Relaxed structures from a DFT study of these cases:
- an O vacancy with added NH near the interface of amorphous Al2O3 on amorphous InGaZnO4
- an O vacancy near the interface of amorphous Al2O3 on amorphous InGaZnO4

They can include metastable forms and reference structures, such as a clean host or a free molecule. Learned potentials proposed many of the starting structures, and made any amorphous part.

A periodic cell (Al52Ga20HIn20NO157Zn20, charge +1, net moment 1 μB), relaxed in r2SCAN:
271
Lattice="11 0 0 0 11 0 0 0 25.6374" pbc="T T T"
Ga 8.303 3.639 0.163
O 7.564 9.477 0.211
O 0.274 9.854 0.203
H 8.598 6.107 0.432
In 2.598 3.964 0.485
Zn 6.846 0.177 0.722
Zn 3.512 0.564 0.679
O 5.779 7.166 0.664
O 8.93 5.396 1.003
Ga 5.71 5.267 1.097
In 3.671 7.545 1.072
In 9.379 9.052 1.105
O 5.816 3.194 1.163
O 1.528 7.761 1.159
O 3.861 5.399 1.302
In 0.117 6.213 1.305
O 3.015 2.217 1.639
O 9.109 2.832 1.593
Zn 0.033 2.857 1.586
O 3.377 9.832 1.582
O 0.334 0.916 1.677
Zn 1.489 9.669 1.83
O 0.899 4.45 2.224
O 5.798 0.285 2.375
O 8.79 10.56 2.486
Ga 5.846 2.119 2.594
O 9.638 7.483 2.612
O 6.423 5.532 2.873
Ga 10.367 0.276 3.099
Zn 8.422 5.891 3.122
O 4.34 7.703 3.096
Ga 2.865 2.038 3.451
Zn 8.888 2.89 3.511
O 0.409 9.711 3.489
In 4.285 9.886 3.494
O 1.052 6.705 3.65
O 7.224 2.053 3.798
O 4.62 2.677 3.891
Zn 5.012 4.697 4.013
Ga 1.341 4.86 4.004
Ga 10.754 7.979 4.019
O 2.893 0.352 4.117
Zn 2.883 7.116 4.243
In 7.396 10.914 4.175
O 9.36 4.567 4.271
O 1.656 3.001 4.399
In 6.025 7.335 4.36
O 10.123 1.464 4.474
O 6.031 9.397 4.489
O 3.212 5.191 4.561
O 7.92 6.871 5.045
Zn 1.614 10.196 5.041
O 2.953 8.821 5.117
O 6.19 4.203 5.546
O 8.793 10.059 5.511
Ga 5.68 2.415 5.55
Zn 0.124 2.943 5.68
O 10.67 8.109 5.807
O 6.574 0.894 5.949
O 0.847 4.92 5.899
In 8.303 4.941 6.018
O 5.03 6.812 6.151
In 2.78 4.052 6.399
In 9.767 0.562 6.525
O 4.101 2.319 6.591
In 8.688 8.238 6.655
O 0.829 10.753 6.727
Zn 0.291 6.522 6.795
O 9.661 2.665 6.99
In 3.85 8.292 6.952
Zn 2.697 0.929 7.134
O 1.458 2.541 7.198
O 4.119 10.394 7.318
Zn 5.641 5.402 7.41
O 9.408 6.278 7.414
O 1.741 7.679 7.622
In 6.333 10.819 7.683
O 7.402 4.442 7.834
O 7.017 8.805 7.799
Ga 0.797 9.291 7.896
O 3.987 4.506 8.032
O 8.418 0.418 8.17
In 8.06 2.558 8.533
O 6.047 1.882 8.636
Ga 4.383 2.717 8.57
O 10.092 9.02 8.589
In 0.233 3.066 8.832
O 3.303 1.171 9.122
Zn 8.518 5.519 9.065
O 4.177 8.325 9.061
Ga 3.852 10.216 9.234
O 5.913 6.117 9.29
O 1.927 9.765 9.348
O 10.925 1.099 9.473
Zn 2.241 7.603 9.598
O 9.427 3.811 9.654
In 6.291 8.154 9.67
O 5.679 10.398 9.812
O 1.694 3.908 10.016
In 9.329 10.966 10.047
Zn 1.615 0.521 10.109
Ga 9.978 7.909 10.131
O 8.305 7.083 10.233
O 4.531 3.42 10.39
Ga 4.687 5.286 10.364
O 0.474 6.921 10.37
Zn 6.075 1.28 10.553
O 8.027 1.543 10.592
O 3.192 6.407 10.774
Ga 2.874 3.008 11.203
O 9.758 9.377 11.294
In 1.202 5.333 11.607
O 2.157 1.403 11.684
In 9.168 2.868 11.744
O 3.39 9.371 11.8
O 5.43 5.934 12.031
Zn 7.523 6.303 11.981
Ga 4.224 7.515 11.971
O 5.9 8.488 11.955
O 5.196 1.23 12.235
O 10.949 3.682 12.26
O 8.109 4.558 12.398
Zn 5.004 10.332 12.384
O 2.834 4.233 12.546
O 10.099 1.054 12.716
Ga 0.916 1.274 13.02
Ga 9.803 8.959 13.104
O 8.311 7.767 13.217
Ga 2.292 9.133 13.297
Zn 4.348 4.898 13.439
O 0.551 8.289 13.397
O 3.254 7.377 13.5
O 0.597 5.622 13.645
Ga 5.928 2.044 13.673
O 7.786 2.195 13.74
Ga 6.699 8.451 13.765
O 1.526 10.762 13.881
O 5.87 3.845 14.023
Al 0.058 4.006 14.053
Al 7.743 4.075 14.056
O 6.257 10.206 14.051
O 0.959 2.505 14.336
Al 0.662 7.005 14.637
O 9.499 9.954 14.6
In 9.313 1.085 14.77
O 9.433 3.814 14.838
O 7.47 5.599 15.034
O 3.131 9.264 15.089
O 5.744 7.627 15.218
O 4.131 5.72 15.336
Al 3.653 7.535 15.313
O 5.321 1.464 15.363
O 10.223 7.26 15.604
Al 1.95 10.463 15.614
O 1.985 6.803 15.743
Al 6.19 10.947 15.654
O 3.073 3.421 15.813
Al 5.831 5.713 15.822
Al 8.663 6.507 16.028
Al 1.411 2.536 16.074
O 0.668 4.281 16.081
Al 2.455 5.07 16.071
Al 9.844 8.994 16.073
O 7.829 0.334 16.21
O 2.25 1.012 16.299
Al 4.603 2.785 16.389
O 8.197 8.256 16.353
O 0.491 9.684 16.357
O 10.534 1.889 16.483
Al 9.825 3.598 16.663
O 5.749 4.124 16.772
O 5.549 9.773 16.791
Al 6.524 8.235 16.923
O 8.076 2.833 17.236
O 8.938 5.171 17.189
O 3.975 7.689 17.284
O 6.649 6.408 17.372
Al 7.288 4.353 17.613
O 2.745 10.188 17.712
Al 7.902 1.176 17.759
O 2.527 5.228 17.846
Al 4.204 9.335 17.834
O 4.296 1.956 17.905
Al 2.643 1.07 18.128
O 1.547 2.595 18.056
Al 1.005 9.601 18.065
Al 2.745 6.894 18.314
O 10.321 3.531 18.503
O 10.19 9.103 18.52
O 6.486 0.561 18.644
Al 10.886 1.806 18.618
Al 1.165 4.318 18.633
O 1.385 7.964 18.554
O 9.321 0.831 18.748
O 6.762 8.524 18.709
O 0.869 0.221 18.824
O 0.129 5.754 18.918
Al 7.226 6.811 19.135
Al 9.467 5.055 19.238
O 7.48 4.761 19.331
Al 10.71 7.452 19.266
Al 5.11 1.536 19.44
O 8.958 6.848 19.352
O 4.577 9.381 19.627
Al 9.493 10.312 19.624
Al 6.399 10.003 19.764
O 3.369 0.904 19.88
O 3.486 6.756 19.925
O 1.901 4.252 20.336
O 0.451 1.935 20.445
O 5.969 2.85 20.409
O 5.979 6.425 20.354
O 8.007 10.194 20.491
Al 0.974 0.22 20.703
Al 4.861 7.791 20.712
Al 6.167 4.665 20.766
O 2.077 9.781 20.84
O 5.61 0.39 20.903
Al 3.759 10.483 20.939
O 9.768 4.698 20.98
Al 2.971 5.489 21.036
O 0.134 7.497 20.99
O 10.456 10.367 21.058
Al 1.308 3.019 21.473
O 6.204 8.811 21.468
O 4.397 4.593 21.637
Al 6.563 1.742 21.735
Al 1.688 8.18 21.747
Al 0.086 5.796 21.815
O 3.639 8.265 21.983
O 1.864 6.303 22.141
Al 7.615 9.609 22.097
O 8.24 2.284 22.243
O 7.202 4.822 22.292
Al 8.864 4.094 22.394
O 0.997 0.473 22.529
O 2.704 2.447 22.485
O 0.493 4.014 22.649
Al 10.643 10.217 22.837
O 3.878 10.936 22.754
Al 4.143 3.373 22.897
O 9.073 9.085 22.942
O 7.091 0.097 23.087
O 5.604 2.37 23.113
O 9.882 6.023 23.105
Al 2.468 0.853 23.301
O 0.811 8.859 23.264
O 5.084 6.455 23.605
Al 4.185 7.91 23.596
Al 6.616 5.734 23.698
Al 9.314 7.515 23.725
Al 5.36 10.836 23.727
Al 8.446 1.319 23.753
O 9.948 0.443 24.146
O 9.301 3.685 24.175
O 7.634 7.125 24.22
O 5.395 9.128 24.222
Al 0.078 3.972 24.329
O 4.064 3.472 24.668
O 2.895 8.03 24.748
O 2.118 0.517 24.959
Al 5.689 2.623 25.021
Al 1.132 8.366 24.994
O 6.707 4.587 25.1
O 5.18 0.798 25.224
O 7.496 1.91 25.157
Al 6.576 8.207 25.17
O 0.529 2.555 25.291
O 0.994 5.141 25.283
N 10.29 7.661 25.307
Al 0.386 0.725 25.439

A periodic cell (Al52Ga20HIn20NO157Zn20, charge +2), relaxed in r2SCAN:
271
Lattice="11 0 0 0 11 0 0 0 25.6374" pbc="T T T"
Ga 8.318 3.635 0.142
O 7.572 9.471 0.197
O 0.29 9.858 0.217
H 8.609 6.1 0.43
In 2.616 3.975 0.49
Zn 6.849 0.158 0.747
Zn 3.506 0.57 0.688
O 5.79 7.155 0.663
O 8.927 5.386 1.006
Ga 5.724 5.258 1.101
In 3.68 7.541 1.074
In 9.382 9.05 1.113
O 5.819 3.189 1.162
O 1.54 7.76 1.168
O 3.877 5.397 1.319
In 0.111 6.215 1.278
O 3.004 2.223 1.641
O 9.115 2.825 1.579
Zn 0.041 2.869 1.574
O 3.382 9.837 1.585
O 0.326 0.921 1.665
Zn 1.499 9.657 1.845
O 0.892 4.463 2.223
O 5.802 0.289 2.393
O 8.777 10.572 2.466
Ga 5.848 2.127 2.601
O 9.626 7.489 2.618
O 6.425 5.527 2.88
Ga 10.357 0.283 3.086
Zn 8.422 5.893 3.119
O 4.339 7.706 3.099
Ga 2.858 2.046 3.455
Zn 8.889 2.9 3.495
O 0.397 9.718 3.485
In 4.28 9.889 3.504
O 1.044 6.715 3.663
O 7.225 2.069 3.805
O 4.615 2.686 3.892
Zn 4.999 4.707 4.008
Ga 1.331 4.87 4.005
Ga 10.745 7.986 4.023
O 2.887 0.36 4.118
Zn 2.875 7.124 4.239
In 7.382 10.921 4.168
O 9.363 4.57 4.269
O 1.649 3.011 4.4
In 6.022 7.336 4.362
O 10.121 1.472 4.462
O 6.024 9.398 4.501
O 3.204 5.2 4.569
O 7.916 6.87 5.048
Zn 1.604 10.207 5.037
O 2.943 8.83 5.116
O 8.784 10.062 5.491
Ga 5.667 2.425 5.551
O 6.172 4.217 5.56
Zn 0.122 2.955 5.678
O 10.661 8.122 5.814
O 6.552 0.898 5.94
O 0.842 4.928 5.906
In 8.309 4.94 6.016
O 5.026 6.819 6.158
In 2.774 4.069 6.409
In 9.755 0.574 6.493
O 4.091 2.333 6.601
In 8.672 8.243 6.641
O 0.819 10.766 6.725
Zn 0.281 6.531 6.793
In 3.837 8.295 6.95
O 9.656 2.676 6.984
Zn 2.682 0.937 7.136
O 1.454 2.554 7.205
O 4.106 10.396 7.322
Zn 5.644 5.396 7.391
O 9.4 6.285 7.418
O 1.73 7.689 7.623
In 6.317 10.82 7.67
O 7.4 4.442 7.833
O 7.014 8.813 7.799
Ga 0.785 9.301 7.888
O 8.407 0.425 8.136
O 3.986 4.515 8.054
In 8.054 2.553 8.529
O 6.041 1.877 8.639
Ga 4.377 2.711 8.572
O 10.081 9.039 8.599
In 0.216 3.068 8.827
O 3.291 1.172 9.128
Zn 8.517 5.517 9.062
O 4.16 8.323 9.066
Ga 3.839 10.22 9.237
O 5.905 6.122 9.275
O 1.913 9.768 9.349
O 10.913 1.113 9.496
Zn 2.23 7.621 9.596
O 9.41 3.804 9.661
In 6.285 8.159 9.663
O 5.669 10.388 9.808
O 1.668 3.907 10.035
In 9.324 10.933 9.99
Zn 1.6 0.522 10.116
Ga 9.966 7.91 10.13
O 8.296 7.079 10.232
Ga 4.658 5.282 10.316
O 4.516 3.417 10.392
O 0.467 6.928 10.362
Zn 6.08 1.26 10.55
O 8.031 1.51 10.583
O 3.173 6.404 10.768
Ga 2.865 3.003 11.198
O 9.748 9.379 11.29
In 1.193 5.352 11.602
O 2.147 1.405 11.693
In 9.155 2.832 11.745
O 3.389 9.367 11.798
O 5.417 5.913 12.005
Zn 7.517 6.301 11.974
Ga 4.219 7.513 11.961
O 5.899 8.469 11.955
O 5.196 1.224 12.229
O 10.904 3.727 12.271
O 8.115 4.557 12.397
Zn 5.004 10.325 12.386
O 2.832 4.24 12.544
O 10.111 1.075 12.747
Ga 0.93 1.258 13.046
Ga 9.8 8.955 13.094
O 8.31 7.757 13.215
Ga 2.296 9.133 13.3
Zn 4.355 4.905 13.425
O 0.554 8.292 13.389
O 3.26 7.368 13.496
O 0.616 5.626 13.644
Ga 5.93 2.041 13.663
O 7.788 2.198 13.733
Ga 6.702 8.448 13.766
O 1.534 10.755 13.901
O 5.874 3.848 14.001
O 6.256 10.203 14.048
Al 0.057 4.023 14.075
Al 7.749 4.075 14.062
O 0.983 2.531 14.322
Al 0.671 7.013 14.633
O 9.492 9.951 14.588
In 9.309 1.083 14.778
O 9.43 3.822 14.845
O 7.468 5.596 15.037
O 3.14 9.258 15.085
O 5.749 7.625 15.222
O 4.136 5.715 15.328
Al 3.663 7.532 15.31
O 5.324 1.469 15.355
O 10.227 7.256 15.591
Al 1.963 10.452 15.637
O 1.991 6.807 15.741
Al 6.189 10.947 15.65
O 3.074 3.425 15.816
Al 5.832 5.717 15.831
Al 8.671 6.503 16.021
Al 1.413 2.542 16.072
O 0.664 4.288 16.075
Al 2.456 5.074 16.07
Al 9.844 8.99 16.052
O 7.827 0.337 16.209
O 2.246 1.016 16.297
Al 4.604 2.785 16.388
O 8.203 8.25 16.354
O 0.483 9.68 16.36
O 10.539 1.9 16.477
Al 9.822 3.604 16.672
O 5.755 4.121 16.768
O 5.553 9.773 16.791
Al 6.53 8.234 16.925
O 8.083 2.838 17.236
O 8.946 5.18 17.196
O 3.981 7.686 17.28
O 6.652 6.403 17.382
Al 7.294 4.359 17.615
O 2.738 10.18 17.69
Al 7.904 1.18 17.76
O 2.517 5.232 17.845
Al 4.203 9.335 17.827
O 4.294 1.95 17.899
Al 2.638 1.07 18.125
O 1.544 2.599 18.055
Al 0.996 9.596 18.069
Al 2.751 6.896 18.311
O 10.316 3.535 18.523
O 10.195 9.101 18.544
O 6.489 0.561 18.644
Al 10.89 1.808 18.623
Al 1.173 4.314 18.646
O 1.382 7.955 18.551
O 9.326 0.833 18.744
O 6.775 8.524 18.709
O 0.877 0.225 18.821
O 0.131 5.743 18.972
Al 7.23 6.814 19.141
O 7.496 4.749 19.34
Al 9.46 5.053 19.273
Al 10.713 7.454 19.275
Al 5.108 1.531 19.432
O 8.964 6.846 19.378
O 4.579 9.377 19.616
Al 9.492 10.318 19.63
Al 6.401 9.999 19.759
O 3.366 0.901 19.875
O 3.5 6.755 19.916
O 1.923 4.245 20.336
O 0.457 1.942 20.448
O 5.972 2.837 20.408
O 5.985 6.414 20.354
O 8.005 10.209 20.497
Al 0.985 0.224 20.7
Al 4.868 7.787 20.705
Al 6.164 4.654 20.765
O 2.086 9.784 20.839
O 5.597 0.375 20.898
Al 3.77 10.482 20.939
Al 2.995 5.484 21.025
O 0.161 7.489 20.996
O 9.745 4.725 21.05
O 10.467 10.369 21.055
Al 1.336 3.011 21.475
O 6.211 8.799 21.453
O 4.409 4.582 21.633
Al 6.54 1.716 21.733
Al 0.134 5.791 21.848
Al 1.714 8.194 21.756
O 3.654 8.27 21.981
O 1.9 6.314 22.13
Al 7.613 9.596 22.091
O 8.234 2.218 22.242
O 7.2 4.788 22.291
Al 8.811 3.977 22.375
O 1.001 0.484 22.527
O 2.723 2.438 22.485
O 0.539 4.034 22.641
Al 10.653 10.223 22.832
O 3.879 10.928 22.763
Al 4.155 3.37 22.904
O 9.079 9.104 22.936
O 7.072 0.066 23.095
O 5.61 2.36 23.115
O 10.017 6.123 23.176
Al 2.473 0.85 23.305
O 0.828 8.874 23.262
O 5.1 6.441 23.593
Al 4.189 7.889 23.595
Al 6.632 5.722 23.697
Al 5.348 10.814 23.75
Al 8.415 1.242 23.758
Al 9.328 7.568 23.764
O 9.945 0.424 24.147
O 9.303 3.742 24.14
O 7.649 7.122 24.208
O 5.391 9.107 24.229
Al 0.087 3.989 24.314
O 4.074 3.468 24.672
O 2.896 8.009 24.744
O 2.11 0.524 24.965
Al 5.697 2.614 25.026
Al 1.138 8.364 24.995
O 7.506 1.904 25.147
O 6.715 4.578 25.097
O 5.185 0.789 25.238
Al 6.582 8.194 25.168
O 0.492 2.557 25.27
O 1.025 5.13 25.279
N 10.318 7.67 25.327
Al 0.374 0.739 25.433

A periodic cell (Al52Ga20HIn20NO157Zn20, charge +1, net moment 1 μB), relaxed in r2SCAN:
271
Lattice="11 0 0 0 11 0 0 0 25.6374" pbc="T T T"
Ga 8.29 3.739 0.111
O 7.548 9.48 0.171
O 0.267 9.844 0.188
In 2.637 3.951 0.519
Zn 6.791 0.123 0.724
Zn 3.502 0.537 0.676
O 5.749 7.198 0.657
In 9.375 8.989 1.03
Ga 5.713 5.311 1.096
In 3.627 7.547 1.054
O 5.799 3.205 1.158
O 9.08 5.201 1.205
O 1.452 7.714 1.15
O 3.864 5.411 1.32
In 0.166 6.106 1.462
Zn 0.105 2.813 1.593
O 9.152 2.999 1.618
O 3.347 9.799 1.576
O 0.271 0.894 1.677
O 3.007 2.181 1.663
Zn 1.456 9.639 1.794
O 1.014 4.344 2.283
O 5.748 0.268 2.364
O 8.787 10.491 2.464
Ga 5.858 2.106 2.573
O 9.654 7.458 2.596
O 6.422 5.535 2.875
Ga 10.351 0.204 3.106
Zn 8.451 5.816 3.079
O 4.326 7.683 3.085
Ga 2.888 2.008 3.48
O 0.427 9.674 3.493
In 4.274 9.853 3.484
Zn 8.942 2.858 3.588
O 1.04 6.641 3.649
O 7.298 1.978 3.689
O 4.652 2.648 3.899
Zn 5.031 4.673 4.018
Ga 10.747 7.95 4.013
O 2.907 0.322 4.137
Ga 1.387 4.807 4.062
In 7.396 10.874 4.145
Zn 2.885 7.087 4.236
O 9.401 4.54 4.309
In 6.04 7.309 4.335
O 10.153 1.425 4.467
O 1.712 2.957 4.489
O 6.027 9.37 4.476
O 3.238 5.172 4.593
O 7.934 6.849 5.037
Zn 1.617 10.168 5.047
O 2.948 8.784 5.122
O 6.223 4.162 5.53
O 8.796 10.04 5.496
Ga 5.661 2.396 5.579
Zn 0.15 2.922 5.73
O 10.677 8.087 5.8
O 6.59 0.888 5.917
O 0.873 4.907 5.941
In 8.313 4.936 6.026
O 5.059 6.796 6.147
In 2.794 4.04 6.447
In 9.766 0.541 6.515
O 4.101 2.303 6.618
In 8.688 8.218 6.639
O 0.836 10.742 6.73
Zn 0.297 6.517 6.814
In 3.87 8.277 6.946
O 9.66 2.642 6.982
Zn 2.695 0.912 7.153
O 1.47 2.532 7.253
O 4.133 10.383 7.311
Zn 5.663 5.409 7.423
O 9.415 6.273 7.425
O 1.748 7.674 7.628
In 6.348 10.81 7.662
O 7.409 4.436 7.839
O 7.027 8.795 7.788
Ga 0.808 9.287 7.908
O 4.023 4.496 8.055
O 8.426 0.407 8.163
In 8.074 2.549 8.532
O 6.063 1.867 8.631
Ga 4.401 2.702 8.599
O 10.104 9.023 8.604
In 0.245 3.059 8.877
O 3.326 1.153 9.135
Zn 8.519 5.517 9.075
O 4.193 8.313 9.053
Ga 3.872 10.204 9.23
O 5.935 6.116 9.301
O 1.945 9.759 9.35
O 10.944 1.09 9.499
Zn 2.254 7.597 9.597
O 9.43 3.805 9.656
In 6.309 8.156 9.671
O 5.703 10.382 9.796
O 1.713 3.922 10.03
In 9.342 10.952 10.041
Zn 1.638 0.506 10.127
Ga 9.988 7.91 10.146
O 8.316 7.085 10.24
O 4.544 3.418 10.409
Ga 4.702 5.286 10.369
O 0.485 6.923 10.375
Zn 6.1 1.248 10.553
O 8.043 1.532 10.587
O 3.206 6.407 10.775
Ga 2.885 3.019 11.223
O 9.76 9.376 11.309
In 1.207 5.343 11.62
O 2.163 1.415 11.691
In 9.164 2.862 11.756
O 3.393 9.376 11.795
O 5.438 5.939 12.038
Zn 7.529 6.309 11.99
Ga 4.232 7.519 11.972
O 5.904 8.494 11.959
O 5.204 1.226 12.227
O 10.947 3.689 12.258
O 8.106 4.559 12.393
Zn 4.997 10.333 12.404
O 2.832 4.245 12.562
O 10.098 1.054 12.723
Ga 0.914 1.284 13.019
Ga 9.802 8.969 13.124
O 8.313 7.771 13.227
Ga 2.289 9.135 13.292
Zn 4.352 4.908 13.444
O 0.548 8.297 13.404
O 3.251 7.383 13.495
O 0.58 5.637 13.647
Ga 5.93 2.046 13.666
O 7.788 2.198 13.736
Ga 6.7 8.458 13.771
O 1.531 10.77 13.869
O 5.869 3.845 14.017
Al 0.053 4.016 14.053
Al 7.738 4.083 14.053
O 6.257 10.213 14.053
O 0.957 2.517 14.331
Al 0.651 7.017 14.648
O 9.495 9.955 14.625
In 9.31 1.081 14.774
O 9.425 3.828 14.834
O 7.46 5.609 15.028
O 3.136 9.276 15.08
O 5.734 7.637 15.215
O 4.126 5.73 15.333
Al 3.65 7.546 15.309
O 5.313 1.471 15.355
O 10.221 7.272 15.626
Al 1.955 10.477 15.6
O 1.983 6.814 15.741
Al 6.183 10.956 15.654
O 3.068 3.432 15.806
Al 5.823 5.727 15.822
Al 8.655 6.519 16.023
Al 1.406 2.547 16.068
O 0.664 4.292 16.074
Al 2.452 5.081 16.067
Al 9.841 9.006 16.118
O 7.819 0.344 16.21
O 2.25 1.025 16.289
O 8.181 8.262 16.349
O 0.502 9.697 16.341
Al 4.597 2.794 16.38
O 10.526 1.897 16.47
Al 9.813 3.603 16.654
O 5.739 4.133 16.762
O 5.54 9.782 16.788
Al 6.512 8.243 16.922
O 8.064 2.845 17.232
O 8.921 5.179 17.184
O 3.964 7.701 17.282
O 6.63 6.419 17.37
Al 7.272 4.363 17.609
O 2.746 10.208 17.708
Al 7.889 1.19 17.757
O 2.523 5.238 17.842
Al 4.197 9.346 17.833
O 4.291 1.973 17.9
O 1.54 2.605 18.049
Al 1.01 9.622 18.047
Al 2.641 1.088 18.121
Al 2.73 6.907 18.308
O 10.316 3.539 18.479
O 1.371 7.985 18.537
O 10.161 9.118 18.456
O 6.471 0.576 18.636
Al 10.879 1.817 18.614
Al 1.15 4.332 18.616
O 9.312 0.844 18.738
O 6.742 8.535 18.707
O 0.859 0.232 18.815
O 0.113 5.773 18.868
Al 7.207 6.82 19.134
Al 9.456 5.066 19.204
Al 10.694 7.465 19.228
O 7.457 4.784 19.323
O 8.944 6.862 19.336
Al 5.103 1.556 19.439
O 4.559 9.4 19.625
Al 9.478 10.316 19.6
Al 6.38 10.021 19.756
O 3.36 0.926 19.874
O 3.462 6.773 19.923
O 1.86 4.28 20.333
O 0.442 1.945 20.441
O 5.956 2.873 20.404
O 5.957 6.446 20.358
O 7.992 10.205 20.472
Al 0.961 0.231 20.696
Al 4.835 7.81 20.716
Al 6.147 4.682 20.76
O 2.067 9.797 20.837
O 5.607 0.418 20.901
O 9.784 4.665 20.921
O 0.122 7.51 20.949
Al 3.745 10.508 20.931
Al 2.945 5.506 21.036
O 10.448 10.366 21.029
Al 1.272 3.045 21.473
O 6.171 8.842 21.465
O 4.368 4.601 21.63
Al 6.56 1.782 21.737
Al 1.659 8.193 21.739
Al 0.058 5.808 21.761
O 3.606 8.267 21.986
O 1.825 6.315 22.135
Al 7.585 9.641 22.081
O 8.227 2.323 22.268
O 7.168 4.842 22.286
Al 8.88 4.212 22.4
O 0.974 0.471 22.526
O 2.671 2.47 22.49
O 0.467 4.04 22.663
O 3.858 10.962 22.74
Al 10.613 10.221 22.817
Al 4.121 3.385 22.899
O 9.049 9.118 22.897
O 9.745 6.03 22.951
O 7.068 0.111 23.094
O 5.588 2.39 23.115
Al 2.443 0.868 23.296
O 0.747 8.837 23.252
O 4.998 6.436 23.625
Al 9.234 7.526 23.622
Al 4.115 7.903 23.609
Al 6.558 5.765 23.675
Al 5.333 10.837 23.714
Al 8.426 1.33 23.753
O 9.919 0.433 24.134
O 7.544 7.194 24.096
O 9.312 3.775 24.181
O 5.322 9.134 24.229
Al 0.096 3.934 24.354
O 4.058 3.47 24.675
O 2.808 8.011 24.747
O 2.119 0.531 24.956
Al 5.683 2.617 25.025
Al 1.018 8.309 24.991
O 6.703 4.661 25.114
Al 6.54 8.221 25.143
O 5.183 0.798 25.221
O 7.513 1.969 25.169
N 10.167 7.553 25.244
O 0.478 2.501 25.291
O 0.99 5.089 25.346
Al 0.371 0.675 25.431
H 9.836 6.593 25.376
